Relaxed point defects in Mg3Ni4P4 (Immm)

Each is one defect in a periodic cell, named by the atoms that it adds and removes. Nearby atoms may have rearranged, and its site needn't be the most stable one. Unless it was free, the lattice is the bulk crystal's, which may come from another functional.

One interstitial He atom (HeMg15Ni20P20), relaxed in r2SCAN with the lattice free:
56
Lattice="5.675 -3.1887 6.0932 0 0.0002 12.1865 -18.8923 0.0438 -0.0001" pbc="T T T"
Ni -15.081 -1.859 3.945
Ni -11.328 -1.86 3.951
Ni -3.763 -1.871 4.008
Ni -0.002 -1.908 3.961
Ni -7.615 -1.841 4
Mg -16.988 -0.078 4.591
Mg -13.18 0.01 4.57
Mg -13.195 -3.125 6.117
Mg -9.411 -3.099 6.117
Mg -1.913 -3.142 6.118
He -5.739 -2.2 6.121
P 0.013 -1.259 6.117
P -15.096 -1.237 6.117
P -11.341 -1.174 6.117
P -3.696 -1.065 6.118
P -7.682 -1.015 6.118
Mg -16.988 -0.077 7.643
Mg -13.18 0.01 7.665
Ni -3.763 -1.871 8.227
Ni -7.615 -1.841 8.235
Ni -15.082 -1.858 8.29
Ni -11.327 -1.86 8.284
Ni -0.002 -1.907 8.273
P 1.892 -3.156 8.845
P -13.206 -3.125 8.841
P -9.43 -3.129 8.826
P -5.66 -3.131 8.765
P -1.899 -3.145 8.832
Ni -5.683 -1.237 10.036
Ni -1.899 -1.23 10.049
Ni -13.183 -1.216 10.119
Ni -9.434 -1.237 10.118
Ni 1.9 -1.241 10.072
Mg 3.791 -3.167 10.685
Mg -3.823 -3.107 10.676
Mg -0.004 -3.116 10.711
P -9.315 -2.067 12.211
P -13.294 -2.019 12.211
P -5.677 -1.918 12.21
P -1.906 -1.861 12.211
P 1.915 -1.886 12.211
Mg -11.267 -0.652 12.207
Mg -3.794 -0.007 12.211
Mg 3.791 -3.167 13.737
Mg -3.823 -3.106 13.746
Mg -0.004 -3.115 13.711
Ni -13.183 -1.215 14.302
Ni -9.435 -1.237 14.303
Ni 1.9 -1.241 14.349
Ni -5.684 -1.237 14.385
Ni -1.899 -1.23 14.372
P 1.892 -3.156 15.577
P -13.205 -3.125 15.58
P -9.43 -3.129 15.596
P -1.899 -3.145 15.589
P -5.66 -3.13 15.656
